Relaxed structures: F-43m SiC(110) on P6222 CrSi2(10-10)

2 cells of SiC(110) on 1 of CrSi2(10-10), with [001] along [1-210]; the film is strained by +2.6% and +0.2% in the plane and −0.1% along its normal. The learned potential PET-MAD placed the film on the substrate, for up to three pairs of terminations. DFT then relaxed up to 6 Å on each side of the interface, with the rest of the substrate held and the rest of the film rigid, and the same atoms of each slab alone.

The slab of P6222 CrSi2(10-10) alone (18 Cr and 36 Si atoms), relaxed in r2SCAN+rVV10:
54
Lattice="4.3608 0 0 0 6.3101 0 0 0 35.84" pbc="T T F"
Cr 1.11 0.028 6.757
Si 2.146 2.088 7.164
Si 3.314 0.008 7.703
Si 0.892 4.188 7.663
Cr 4.338 2.137 8.519
Si 3.241 4.228 9.137
Si 1.125 6.266 9.062
Si 2.171 2.101 9.677
Cr 1.088 4.21 10.41
Cr 3.277 6.309 10.392
Si 4.356 2.105 10.987
Si 1.084 0.006 11.61
Si 3.279 4.206 11.633
Cr 2.18 2.103 12.261
Si 3.274 0 12.889
Si 1.087 4.207 12.889
Si 0 2.103 13.516
Cr 1.09 0 14.149
Cr 3.271 4.207 14.149
Si 2.18 2.103 14.782
Si 3.267 0 15.41
Si 1.093 4.207 15.41
Cr 0 2.103 16.038
Si 1.093 0 16.665
Si 3.267 4.207 16.665
Si 2.18 2.103 17.293
Cr 3.271 0 17.926
Cr 1.09 4.207 17.926
Si 0 2.103 18.559
Si 1.087 0 19.186
Si 3.274 4.207 19.186
Cr 2.18 2.103 19.814
Si 3.274 0 20.442
Si 1.087 4.207 20.442
Si 0 2.103 21.069
Cr 1.09 0 21.702
Cr 3.271 4.207 21.702
Si 2.18 2.103 22.335
Si 3.267 0 22.963
Si 1.093 4.207 22.963
Cr 0.001 2.108 23.583
Si 1.092 0 24.22
Si 3.269 4.2 24.219
Si 2.179 2.097 24.859
Cr 1.093 4.202 25.485
Cr 3.273 6.301 25.465
Si 4.357 2.095 26.152
Si 3.276 4.201 26.744
Si 1.066 6.301 26.724
Cr 2.15 2.073 27.326
Si 1.087 4.198 28.125
Si 3.206 6.278 28.069
Si 4.311 2.14 28.663
Cr 3.24 4.145 29.069

The strained slab of F-43m SiC(110) alone (24 C and 24 Si atoms), relaxed in r2SCAN+rVV10:
48
Lattice="4.3608 0 0 0 6.3101 0 0 0 30.24" pbc="T T F"
C 2.056 3.055 6.694
C 2.056 6.21 6.694
Si 1.236 1.477 6.906
Si 1.236 4.633 6.906
Si 3.205 3.055 8.147
Si 3.205 6.21 8.147
C 4.258 1.477 8.182
C 4.258 4.632 8.181
C 2.118 3.055 9.737
C 2.118 6.21 9.737
Si 1.035 1.478 9.75
Si 1.035 4.633 9.75
C 4.286 1.478 11.276
Si 3.205 3.055 11.272
C 4.286 4.633 11.276
Si 3.205 6.21 11.272
Si 1.029 1.478 12.813
C 2.109 3.056 12.813
Si 1.029 4.633 12.813
C 2.109 6.211 12.813
C 4.29 1.478 14.35
Si 3.209 3.056 14.351
C 4.29 4.633 14.35
Si 3.209 6.211 14.351
Si 1.029 1.478 15.888
C 2.109 3.056 15.888
Si 1.029 4.633 15.888
C 2.109 6.211 15.888
C 4.29 1.478 17.425
Si 3.209 3.056 17.426
C 4.29 4.633 17.425
Si 3.209 6.211 17.426
Si 1.026 1.478 18.961
C 2.105 3.055 18.959
Si 1.026 4.633 18.961
C 2.105 6.211 18.959
C 4.294 1.478 20.5
Si 3.211 3.055 20.474
C 4.294 4.633 20.5
Si 3.211 6.21 20.474
Si 1.027 1.476 22.078
C 2.079 3.054 22.05
Si 1.027 4.631 22.078
C 2.079 6.209 22.05
Si 3.434 3.056 23.31
Si 3.434 6.211 23.31
C 4.23 1.476 23.527
C 4.23 4.631 23.527
